Relaxed structures: P-4m2 AlGaAs2(100) [zincblende (110)] on Pbam Ca2SnO4(010)

4 cells of AlGaAs2(100) on 5 of Ca2SnO4(010), with [001] along [100]; the film is strained by +2.2% and +1.3% in the plane and −0.8% along its normal. The learned potential PET-MAD placed the film on the substrate, for up to three pairs of terminations. DFT then relaxed up to 6 Å on each side of the interface, with the rest of the substrate held and the rest of the film rigid, and the same atoms of each slab alone.

The interface (24 Al, 48 As, 40 Ca, 24 Ga, 80 O and 20 Sn atoms), relaxed in r2SCAN+rVV10:
236
Lattice="0 5.7479 0 -16.3396 0 0 0 0 56" pbc="T T F"
O -13.072 1.084 7.079
O -9.804 1.084 7.079
O -6.536 1.084 7.079
O -3.268 1.084 7.079
O 0 1.084 7.079
Sn -14.707 5.712 7.691
Sn -11.439 5.712 7.691
Sn -8.171 5.712 7.691
Sn -4.903 5.712 7.691
Sn -1.635 5.712 7.691
O -13.072 4.421 8.058
O -9.804 4.421 8.058
O -6.536 4.421 8.058
O -3.268 4.421 8.058
O 0 4.421 8.058
Ca -13.072 2.467 9.261
Ca -9.804 2.467 9.261
Ca -6.536 2.467 9.261
Ca -3.268 2.467 9.261
Ca 0 2.467 9.261
O -14.707 0.795 9.515
O -11.439 0.795 9.515
O -8.171 0.795 9.515
O -4.904 0.795 9.515
O -1.635 0.795 9.515
O -14.708 3.655 10.527
O -11.44 3.655 10.527
O -8.172 3.655 10.527
O -4.904 3.655 10.527
O -1.636 3.655 10.527
Ca -13.073 5.342 10.713
Ca -9.805 5.342 10.713
Ca -6.537 5.342 10.713
Ca -3.269 5.342 10.713
Ca -0.001 5.342 10.713
O -13.072 1.569 11.959
O -9.804 1.569 11.959
O -6.536 1.569 11.959
O -3.268 1.569 11.959
O 0 1.569 11.959
Sn -14.706 2.874 12.401
Sn -11.438 2.874 12.401
Sn -8.17 2.874 12.401
Sn -4.902 2.874 12.401
Sn -1.634 2.874 12.401
O -13.072 4.179 12.876
O -9.804 4.179 12.876
O -6.536 4.179 12.876
O -3.268 4.179 12.876
O 0 4.179 12.876
Ca -13.072 0.403 14.159
Ca -9.804 0.403 14.159
Ca -6.536 0.403 14.159
Ca -3.268 0.403 14.159
Ca 0 0.403 14.159
O -14.706 2.088 14.271
O -11.438 2.088 14.271
O -8.17 2.088 14.271
O -4.902 2.088 14.271
O -1.634 2.088 14.271
O -14.706 4.962 15.37
O -11.438 4.962 15.37
O -8.17 4.962 15.37
O -4.902 4.962 15.37
O -1.634 4.962 15.37
Ca -13.072 3.277 15.482
Ca -9.804 3.277 15.482
Ca -6.536 3.277 15.482
Ca -3.268 3.277 15.482
Ca 0 3.277 15.482
O -13.072 1.305 16.766
O -9.804 1.305 16.766
O -6.536 1.305 16.766
O -3.268 1.305 16.766
O 0 1.305 16.766
Sn -14.706 0 17.241
Sn -11.438 0 17.241
Sn -8.17 0 17.241
Sn -4.902 0 17.241
Sn -1.634 0 17.241
O -13.072 4.443 17.716
O -9.804 4.443 17.716
O -6.536 4.443 17.716
O -3.268 4.443 17.716
O 0 4.443 17.716
Ca -13.072 2.471 19
Ca -9.804 2.471 19
Ca -6.536 2.471 19
Ca -3.268 2.471 19
Ca 0 2.471 19
O -14.706 0.786 19.111
O -11.438 0.786 19.111
O -8.17 0.786 19.111
O -4.902 0.786 19.111
O -1.634 0.786 19.111
O -8.17 3.646 20.148
O -11.49 3.652 20.179
O -4.85 3.652 20.178
O -14.723 3.688 20.272
O -1.617 3.688 20.272
Ca -9.806 5.323 20.263
Ca -6.534 5.323 20.262
Ca -13.065 5.359 20.344
Ca -3.275 5.359 20.343
Ca 0 5.385 20.386
O -9.824 1.547 21.49
O -6.517 1.547 21.49
O -13.105 1.583 21.645
O -3.235 1.583 21.644
O -0.001 1.615 21.717
Sn -11.41 2.835 22.028
Sn -8.17 2.838 22.002
Sn -4.931 2.834 22.027
Sn -14.693 2.916 22.134
Sn -1.649 2.916 22.134
O -9.825 4.14 22.411
O -6.516 4.14 22.409
O -13.026 4.211 22.643
O -3.315 4.211 22.643
O -0.001 4.246 22.699
Ca -9.721 0.229 23.752
Ca -6.62 0.228 23.75
O -8.17 1.94 23.778
Ca -13.007 0.497 23.922
Ca -3.334 0.497 23.92
O -11.371 2.064 23.896
O -4.971 2.064 23.895
Ca -0.001 0.559 24.012
O -14.664 2.17 24.024
O -1.678 2.17 24.023
O -8.17 4.693 24.748
Ca -9.687 3.138 25.146
Ca -6.655 3.135 25.148
Ca -12.92 3.462 25.058
Ca -3.423 3.461 25.058
Ca -0.002 3.53 25.099
O -11.112 4.943 25.343
O -5.232 4.942 25.344
O -14.568 5.08 25.332
O -1.777 5.079 25.333
As -8.174 1.154 26.881
Al -10.509 5.71 26.869
Al -5.838 5.709 26.868
Al -14.398 0.101 26.958
Al -1.95 0.101 26.957
As -12.366 1.483 27.037
As -3.982 1.483 27.037
As -0.004 1.499 27.077
Ga -8.176 2.709 28.791
As -10.225 4.2 28.817
As -6.126 4.2 28.817
As -14.316 4.301 28.896
As -2.035 4.301 28.896
Ga -12.303 2.866 29.01
Ga -4.048 2.866 29.01
Ga -0.006 2.906 29.038
Al -10.195 5.689 30.834
Al -6.157 5.689 30.834
As -12.246 1.363 30.927
As -8.176 1.385 30.876
As -4.106 1.363 30.927
As -0.006 1.385 30.937
Al -14.3 5.739 30.893
Al -2.052 5.739 30.893
Ga -12.261 2.848 32.869
Ga -8.176 2.848 32.869
Ga -4.091 2.848 32.869
Ga -0.006 2.848 32.869
As -14.303 4.268 32.869
As -10.218 4.268 32.869
As -6.133 4.268 32.869
As -2.049 4.268 32.869
As -12.261 1.388 34.851
As -8.176 1.388 34.851
As -4.091 1.388 34.851
As -0.006 1.388 34.851
Al -14.303 5.724 34.851
Al -10.218 5.724 34.851
Al -6.133 5.724 34.851
Al -2.049 5.724 34.851
Ga -12.261 2.848 36.833
Ga -8.176 2.848 36.833
Ga -4.091 2.848 36.833
Ga -0.006 2.848 36.833
As -14.303 4.268 36.833
As -10.218 4.268 36.833
As -6.133 4.268 36.833
As -2.049 4.268 36.833
As -12.261 1.388 38.815
As -8.176 1.388 38.815
As -4.091 1.388 38.815
As -0.006 1.388 38.815
Al -14.303 5.724 38.815
Al -10.218 5.724 38.815
Al -6.133 5.724 38.815
Al -2.049 5.724 38.815
Ga -12.261 2.848 40.797
Ga -8.176 2.848 40.797
Ga -4.091 2.848 40.797
Ga -0.006 2.848 40.797
As -14.303 4.268 40.797
As -10.218 4.268 40.797
As -6.133 4.268 40.797
As -2.049 4.268 40.797
As -12.261 1.388 42.779
As -8.176 1.388 42.779
As -4.091 1.388 42.779
As -0.006 1.388 42.779
Al -14.303 5.724 42.779
Al -10.218 5.724 42.779
Al -6.133 5.724 42.779
Al -2.049 5.724 42.779
Ga -12.257 2.863 44.744
Ga -8.172 2.863 44.744
Ga -4.087 2.863 44.744
Ga -0.002 2.863 44.744
As -14.3 4.299 44.778
As -10.215 4.299 44.778
As -6.13 4.299 44.778
As -2.046 4.299 44.778
As -12.263 1.375 46.73
As -8.178 1.375 46.73
As -4.093 1.375 46.73
As -0.008 1.375 46.73
Al -14.304 5.717 46.826
Al -10.219 5.717 46.826
Al -6.134 5.717 46.826
Al -2.049 5.717 46.826
Ga -12.264 3.264 48.255
Ga -8.18 3.264 48.255
Ga -4.095 3.264 48.255
Ga -0.01 3.264 48.255
As -14.307 4.427 48.927
As -10.223 4.427 48.927
As -6.138 4.427 48.927
As -2.053 4.427 48.927

The strained slab of P-4m2 AlGaAs2(100) [zincblende (110)] alone (24 Al, 48 As and 24 Ga atoms), relaxed in r2SCAN+rVV10:
96
Lattice="0 5.7479 0 -16.3396 0 0 0 0 35.84" pbc="T T F"
As -12.268 1.558 6.818
As -8.186 1.558 6.819
As -4.099 1.558 6.819
As -0.013 1.558 6.819
Al -14.312 0.389 7.46
Al -10.229 0.388 7.459
Al -6.144 0.39 7.462
Al -2.058 0.391 7.462
Ga -12.262 2.84 8.93
Ga -8.177 2.84 8.93
Ga -4.092 2.84 8.931
Ga -0.007 2.84 8.93
As -14.305 4.265 9.005
As -10.22 4.265 9.005
As -6.136 4.264 9.006
As -2.05 4.264 9.006
As -12.267 1.41 10.973
As -8.183 1.41 10.973
As -4.098 1.41 10.973
As -0.013 1.41 10.973
Al -14.31 5.739 10.993
Al -10.226 5.739 10.993
Al -6.141 5.739 10.993
Al -2.055 5.739 10.994
Ga -12.268 2.855 12.964
Ga -8.183 2.855 12.964
Ga -4.098 2.855 12.964
Ga -0.013 2.855 12.964
As -14.31 4.276 12.964
As -10.226 4.276 12.964
As -6.141 4.276 12.964
As -2.056 4.276 12.964
As -12.268 1.396 14.946
As -8.183 1.396 14.946
As -4.098 1.396 14.946
As -0.013 1.396 14.946
Al -14.31 5.731 14.946
Al -10.226 5.731 14.946
Al -6.141 5.731 14.946
Al -2.056 5.731 14.946
Ga -12.268 2.855 16.928
Ga -8.183 2.855 16.928
Ga -4.098 2.855 16.928
Ga -0.013 2.855 16.928
As -14.31 4.276 16.928
As -10.226 4.276 16.928
As -6.141 4.276 16.928
As -2.056 4.276 16.928
As -12.268 1.396 18.91
As -8.183 1.396 18.91
As -4.098 1.396 18.91
As -0.013 1.396 18.91
Al -14.31 5.731 18.91
Al -10.226 5.731 18.91
Al -6.141 5.731 18.91
Al -2.056 5.731 18.91
Ga -12.268 2.855 20.892
Ga -8.183 2.855 20.892
Ga -4.098 2.855 20.892
Ga -0.013 2.855 20.892
As -14.31 4.276 20.892
As -10.226 4.276 20.892
As -6.141 4.276 20.892
As -2.056 4.276 20.892
As -12.268 1.396 22.874
As -8.183 1.396 22.874
As -4.098 1.396 22.874
As -0.013 1.396 22.874
Al -14.31 5.731 22.874
Al -10.226 5.731 22.874
Al -6.141 5.731 22.874
Al -2.056 5.731 22.874
Ga -12.264 2.871 24.838
Ga -8.179 2.871 24.838
Ga -4.094 2.871 24.838
Ga -0.009 2.871 24.838
As -14.307 4.307 24.873
As -10.223 4.307 24.873
As -6.138 4.307 24.873
As -2.053 4.307 24.873
As -12.27 1.383 26.824
As -8.185 1.383 26.824
As -4.1 1.383 26.824
As -0.015 1.383 26.824
Al -14.311 5.724 26.921
Al -10.226 5.724 26.921
Al -6.141 5.724 26.921
Al -2.056 5.724 26.921
Ga -12.272 3.272 28.35
Ga -8.187 3.272 28.35
Ga -4.102 3.272 28.35
Ga -0.017 3.272 28.35
As -14.315 4.435 29.022
As -10.23 4.435 29.022
As -6.145 4.435 29.022
As -2.06 4.435 29.022

The interface (24 Al, 48 As, 40 Ca, 24 Ga, 80 O and 20 Sn atoms), relaxed in r2SCAN+rVV10:
236
Lattice="0 5.7479 0 -16.3396 0 0 0 0 56" pbc="T T F"
O -14.706 0.706 7.292
O -11.438 0.706 7.292
O -8.17 0.706 7.292
O -4.902 0.706 7.292
O -1.634 0.706 7.292
Ca -13.071 2.175 7.295
Ca -9.803 2.175 7.295
Ca -6.535 2.175 7.295
Ca -3.267 2.175 7.295
Ca 0.001 2.175 7.295
O -14.706 3.589 8.272
O -11.438 3.589 8.272
O -8.17 3.589 8.272
O -4.902 3.589 8.272
O -1.634 3.589 8.272
Ca -13.071 5.294 8.42
Ca -9.803 5.294 8.42
Ca -6.535 5.294 8.42
Ca -3.267 5.294 8.42
Ca 0.001 5.294 8.42
O -13.072 1.556 9.74
O -9.804 1.556 9.74
O -6.537 1.556 9.74
O -3.269 1.556 9.74
O -0.001 1.556 9.74
Sn -14.706 2.86 10.176
Sn -11.438 2.86 10.176
Sn -8.17 2.86 10.176
Sn -4.902 2.86 10.176
Sn -1.634 2.86 10.176
O -13.072 4.165 10.65
O -9.804 4.165 10.65
O -6.536 4.165 10.65
O -3.268 4.165 10.65
O 0 4.165 10.65
Ca -13.072 0.403 11.933
Ca -9.804 0.403 11.933
Ca -6.536 0.403 11.933
Ca -3.268 0.403 11.933
Ca 0 0.403 11.933
O -14.706 2.088 12.045
O -11.438 2.088 12.045
O -8.17 2.088 12.045
O -4.902 2.088 12.045
O -1.634 2.088 12.045
O -14.706 4.962 13.144
O -11.438 4.962 13.144
O -8.17 4.962 13.144
O -4.902 4.962 13.144
O -1.634 4.962 13.144
Ca -13.072 3.277 13.256
Ca -9.804 3.277 13.256
Ca -6.536 3.277 13.256
Ca -3.268 3.277 13.256
Ca 0 3.277 13.256
O -13.072 1.305 14.54
O -9.804 1.305 14.54
O -6.536 1.305 14.54
O -3.268 1.305 14.54
O 0 1.305 14.54
Sn -14.706 0 15.015
Sn -11.438 0 15.015
Sn -8.17 0 15.015
Sn -4.902 0 15.015
Sn -1.634 0 15.015
O -13.072 4.443 15.49
O -9.804 4.443 15.49
O -6.536 4.443 15.49
O -3.268 4.443 15.49
O 0 4.443 15.49
Ca -13.072 2.471 16.773
Ca -9.804 2.471 16.773
Ca -6.536 2.471 16.773
Ca -3.268 2.471 16.773
Ca 0 2.471 16.773
O -14.706 0.786 16.885
O -11.438 0.786 16.885
O -8.17 0.786 16.885
O -4.902 0.786 16.885
O -1.634 0.786 16.885
O -14.706 3.66 17.985
O -11.438 3.66 17.985
O -8.17 3.66 17.985
O -4.902 3.66 17.985
O -1.634 3.66 17.985
Ca -13.072 5.345 18.096
Ca -9.804 5.345 18.096
Ca -6.536 5.345 18.096
Ca -3.268 5.345 18.096
Ca 0 5.345 18.096
O -13.072 1.569 19.38
O -9.804 1.569 19.38
O -6.536 1.569 19.38
O -3.268 1.569 19.38
O 0 1.569 19.38
Sn -14.706 2.874 19.855
Sn -11.438 2.874 19.855
Sn -8.17 2.874 19.855
Sn -4.902 2.874 19.855
Sn -1.634 2.874 19.855
O -13.051 4.17 20.299
O -9.795 4.189 20.345
O -3.277 4.189 20.345
O -0.021 4.17 20.301
O -6.536 4.185 20.366
Ca -13.044 0.399 21.526
Ca -0.028 0.403 21.525
Ca -9.816 0.401 21.678
Ca -6.534 0.414 21.676
Ca -3.255 0.402 21.677
O -14.706 2.068 21.671
O -11.422 2.096 21.71
O -8.171 2.091 21.737
O -4.899 2.092 21.737
O -1.65 2.097 21.709
O -14.71 4.886 22.584
Ca -16.337 3.282 22.857
Ca -13.083 3.274 22.875
O -11.491 4.928 22.927
O -1.586 4.937 22.92
Ca -9.844 3.279 23.008
Ca -6.534 3.287 22.982
Ca -3.227 3.282 23.004
O -8.193 4.924 23.014
O -4.875 4.926 23.012
O -16.263 1.228 23.823
O -13.139 1.209 23.817
O -9.882 1.21 24.038
O -3.179 1.218 24.04
O -6.529 1.249 24.063
Sn -14.706 0.097 24.324
Sn -11.533 0.158 24.726
Sn -8.189 0.202 24.75
Sn -1.52 0.16 24.724
Sn -4.861 0.2 24.752
O -13.478 4.436 25.213
O -16.039 4.501 25.208
O -10.142 4.389 25.327
O -2.951 4.42 25.33
O -6.534 4.481 25.348
Al -14.777 3.629 26.247
As -12.483 1.771 26.679
As -0.605 1.808 26.686
Al -10.461 3.257 26.661
Al -6.538 3.32 26.7
Al -2.631 3.285 26.664
As -8.466 1.767 26.867
As -4.609 1.774 26.867
As -14.716 4.659 28.544
Ga -12.619 0.326 28.655
Ga -0.454 0.347 28.659
As -10.587 4.625 28.713
As -2.492 4.647 28.714
Ga -8.565 0.29 28.826
Ga -4.519 0.301 28.828
As -6.539 4.636 28.769
Al -14.713 3.221 30.604
As -12.688 1.764 30.666
As -8.593 1.792 30.737
As -4.491 1.798 30.739
As -0.4 1.772 30.673
Al -10.65 3.176 30.69
Al -6.543 3.166 30.72
Al -2.435 3.186 30.686
Ga -12.67 0.31 32.67
Ga -8.585 0.31 32.67
Ga -4.5 0.31 32.67
Ga -0.415 0.31 32.67
As -14.713 4.638 32.67
As -10.628 4.638 32.67
As -6.543 4.638 32.67
As -2.458 4.638 32.67
As -12.67 1.77 34.652
As -8.585 1.77 34.652
As -4.5 1.77 34.652
As -0.415 1.77 34.652
Al -14.713 3.182 34.652
Al -10.628 3.182 34.652
Al -6.543 3.182 34.652
Al -2.458 3.182 34.652
Ga -12.67 0.31 36.634
Ga -8.585 0.31 36.634
Ga -4.5 0.31 36.634
Ga -0.415 0.31 36.634
As -14.713 4.638 36.634
As -10.628 4.638 36.634
As -6.543 4.638 36.634
As -2.458 4.638 36.634
As -12.67 1.77 38.616
As -8.585 1.77 38.616
As -4.5 1.77 38.616
As -0.415 1.77 38.616
Al -14.713 3.182 38.616
Al -10.628 3.182 38.616
Al -6.543 3.182 38.616
Al -2.458 3.182 38.616
Ga -12.67 0.31 40.598
Ga -8.585 0.31 40.598
Ga -4.5 0.31 40.598
Ga -0.415 0.31 40.598
As -14.713 4.638 40.598
As -10.628 4.638 40.598
As -6.543 4.638 40.598
As -2.458 4.638 40.598
As -12.67 1.77 42.58
As -8.585 1.77 42.58
As -4.5 1.77 42.58
As -0.415 1.77 42.58
Al -14.713 3.182 42.58
Al -10.628 3.182 42.58
Al -6.543 3.182 42.58
Al -2.458 3.182 42.58
Ga -12.666 0.294 44.545
Ga -8.581 0.294 44.545
Ga -4.496 0.294 44.545
Ga -0.411 0.294 44.545
As -14.709 4.607 44.579
As -10.624 4.607 44.579
As -6.54 4.607 44.579
As -2.455 4.607 44.579
As -12.672 1.783 46.53
As -8.587 1.783 46.53
As -4.502 1.783 46.53
As -0.417 1.783 46.53
Al -14.713 3.189 46.627
Al -10.628 3.189 46.627
Al -6.543 3.189 46.627
Al -2.458 3.189 46.627
Ga -12.674 5.641 48.056
Ga -8.589 5.641 48.056
Ga -4.504 5.641 48.056
Ga -0.419 5.641 48.056
As -14.717 4.479 48.728
As -10.632 4.479 48.728
As -6.547 4.479 48.728
As -2.462 4.479 48.728

The interface (24 Al, 48 As, 40 Ca, 24 Ga, 80 O and 20 Sn atoms), relaxed in r2SCAN+rVV10:
236
Lattice="0 5.7479 0 -16.3396 0 0 0 0 56" pbc="T T F"
O -14.708 3.879 7.154
O -11.44 3.879 7.154
O -8.172 3.879 7.154
O -4.905 3.879 7.154
O -1.637 3.879 7.154
Ca -13.074 5.237 7.39
Ca -9.806 5.237 7.39
Ca -6.538 5.237 7.39
Ca -3.27 5.237 7.39
Ca -0.002 5.237 7.39
O -13.072 1.515 8.459
O -9.804 1.515 8.459
O -6.536 1.515 8.459
O -3.268 1.515 8.459
O 0 1.515 8.459
Sn -14.706 2.851 8.889
Sn -11.438 2.851 8.889
Sn -8.17 2.851 8.889
Sn -4.902 2.851 8.889
Sn -1.634 2.851 8.889
O -13.072 4.139 9.47
O -9.804 4.139 9.47
O -6.537 4.139 9.47
O -3.268 4.139 9.47
O -0.001 4.139 9.47
Ca -13.071 0.41 10.711
Ca -9.803 0.41 10.711
Ca -6.535 0.41 10.711
Ca -3.267 0.41 10.711
Ca 0.001 0.41 10.711
O -14.706 2.075 10.771
O -11.438 2.075 10.771
O -8.17 2.075 10.771
O -4.902 2.075 10.771
O -1.634 2.075 10.771
O -14.707 4.96 11.888
O -11.439 4.96 11.888
O -8.171 4.96 11.888
O -4.903 4.96 11.888
O -1.635 4.96 11.888
Ca -13.072 3.277 11.984
Ca -9.804 3.277 11.984
Ca -6.536 3.277 11.984
Ca -3.268 3.277 11.984
Ca 0 3.277 11.984
O -13.072 1.305 13.268
O -9.804 1.305 13.268
O -6.536 1.305 13.268
O -3.268 1.305 13.268
O 0 1.305 13.268
Sn -14.706 0 13.743
Sn -11.438 0 13.743
Sn -8.17 0 13.743
Sn -4.902 0 13.743
Sn -1.634 0 13.743
O -13.072 4.443 14.218
O -9.804 4.443 14.218
O -6.536 4.443 14.218
O -3.268 4.443 14.218
O 0 4.443 14.218
Ca -13.072 2.471 15.502
Ca -9.804 2.471 15.502
Ca -6.536 2.471 15.502
Ca -3.268 2.471 15.502
Ca 0 2.471 15.502
O -14.706 0.786 15.613
O -11.438 0.786 15.613
O -8.17 0.786 15.613
O -4.902 0.786 15.613
O -1.634 0.786 15.613
O -14.706 3.66 16.713
O -11.438 3.66 16.713
O -8.17 3.66 16.713
O -4.902 3.66 16.713
O -1.634 3.66 16.713
Ca -13.072 5.345 16.824
Ca -9.804 5.345 16.824
Ca -6.536 5.345 16.824
Ca -3.268 5.345 16.824
Ca 0 5.345 16.824
O -13.072 1.569 18.108
O -9.804 1.569 18.108
O -6.536 1.569 18.108
O -3.268 1.569 18.108
O 0 1.569 18.108
Sn -14.706 2.874 18.583
Sn -11.438 2.874 18.583
Sn -8.17 2.874 18.583
Sn -4.902 2.874 18.583
Sn -1.634 2.874 18.583
O -13.072 4.179 19.058
O -9.804 4.179 19.058
O -6.536 4.179 19.058
O -3.268 4.179 19.058
O 0 4.179 19.058
Ca -13.076 0.394 20.333
Ca -9.799 0.394 20.333
Ca -6.53 0.41 20.327
Ca -0.005 0.41 20.326
Ca -3.268 0.437 20.363
O -4.915 2.11 20.448
O -1.62 2.11 20.448
O -14.703 2.089 20.454
O -11.438 2.08 20.456
O -8.172 2.089 20.454
O -14.707 4.982 21.539
O -11.437 4.957 21.527
O -8.168 4.982 21.539
Ca -13.083 3.269 21.624
Ca -9.792 3.269 21.624
Ca -6.52 3.305 21.634
Ca -3.268 3.328 21.634
Ca -0.015 3.305 21.634
O -4.918 5.005 21.553
O -1.617 5.005 21.553
O -3.268 1.309 22.755
O -13.077 1.22 23.02
O -9.798 1.22 23.02
O -16.328 1.332 23.003
O -6.546 1.332 23.003
Sn -4.872 0.102 23.418
Sn -1.663 0.102 23.418
Sn -11.437 5.618 23.442
Sn -14.739 5.681 23.448
Sn -8.136 5.682 23.448
O -13.078 4.323 23.785
O -9.796 4.323 23.785
O -6.51 4.435 23.802
O -0.025 4.435 23.802
O -3.268 4.541 23.843
Ca -13.12 2.317 25.062
Ca -9.755 2.317 25.062
Ca -6.433 2.535 25.126
Ca -0.102 2.534 25.125
O -4.607 1.091 25.244
O -1.928 1.091 25.244
O -14.896 0.848 25.352
O -11.437 0.775 25.352
O -7.978 0.848 25.353
Ca -3.267 2.972 25.392
Al -3.267 0.271 26.386
As -5.284 4.479 26.917
As -1.249 4.479 26.917
Al -11.436 5.599 26.925
Al -15.399 5.686 26.867
Al -7.474 5.687 26.867
As -13.479 4.257 27.046
As -9.393 4.257 27.046
As -3.266 1.514 28.632
As -11.436 1.442 28.833
As -15.557 1.505 28.786
As -7.315 1.505 28.786
Ga -5.266 2.971 28.822
Ga -1.267 2.971 28.822
Ga -13.488 2.84 28.98
Ga -9.384 2.841 28.98
Al -3.266 0.068 30.718
Al -15.552 0.027 30.785
Al -7.32 0.027 30.785
As -5.288 4.369 30.831
As -1.245 4.369 30.831
Al -11.436 5.74 30.824
As -13.495 4.369 30.872
As -9.377 4.369 30.872
As -15.521 1.472 32.794
As -11.436 1.472 32.794
As -7.351 1.472 32.794
As -3.266 1.472 32.794
Ga -13.478 2.892 32.794
Ga -9.393 2.892 32.794
Ga -5.308 2.892 32.794
Ga -1.224 2.892 32.794
Al -15.521 0.016 34.776
Al -11.436 0.016 34.776
Al -7.351 0.016 34.776
Al -3.266 0.016 34.776
As -13.478 4.352 34.776
As -9.393 4.352 34.776
As -5.309 4.352 34.776
As -1.224 4.352 34.776
As -15.521 1.472 36.758
As -11.436 1.472 36.758
As -7.351 1.472 36.758
As -3.266 1.472 36.758
Ga -13.478 2.892 36.758
Ga -9.393 2.892 36.758
Ga -5.308 2.892 36.758
Ga -1.224 2.892 36.758
Al -15.521 0.016 38.74
Al -11.436 0.016 38.74
Al -7.351 0.016 38.74
Al -3.266 0.016 38.74
As -13.478 4.352 38.74
As -9.393 4.352 38.74
As -5.309 4.352 38.74
As -1.224 4.352 38.74
As -15.521 1.472 40.722
As -11.436 1.472 40.722
As -7.351 1.472 40.722
As -3.266 1.472 40.722
Ga -13.478 2.892 40.722
Ga -9.393 2.892 40.722
Ga -5.308 2.892 40.722
Ga -1.224 2.892 40.722
Al -15.521 0.016 42.704
Al -11.436 0.016 42.704
Al -7.351 0.016 42.704
Al -3.266 0.016 42.704
As -13.478 4.352 42.704
As -9.393 4.352 42.704
As -5.309 4.352 42.704
As -1.224 4.352 42.704
As -15.518 1.441 44.703
As -11.433 1.441 44.703
As -7.348 1.441 44.703
As -3.263 1.441 44.703
Ga -13.474 2.876 44.669
Ga -9.389 2.876 44.669
Ga -5.304 2.876 44.669
Ga -1.22 2.876 44.669
As -13.48 4.365 46.654
As -9.395 4.365 46.654
As -5.31 4.365 46.654
As -1.225 4.365 46.654
Al -15.521 0.023 46.751
Al -11.436 0.023 46.751
Al -7.351 0.023 46.751
Al -3.266 0.023 46.751
Ga -13.482 2.475 48.18
Ga -9.397 2.475 48.18
Ga -5.312 2.475 48.18
Ga -1.227 2.475 48.18
As -15.525 1.313 48.852
As -11.44 1.313 48.852
As -7.355 1.313 48.852
As -3.27 1.313 48.852
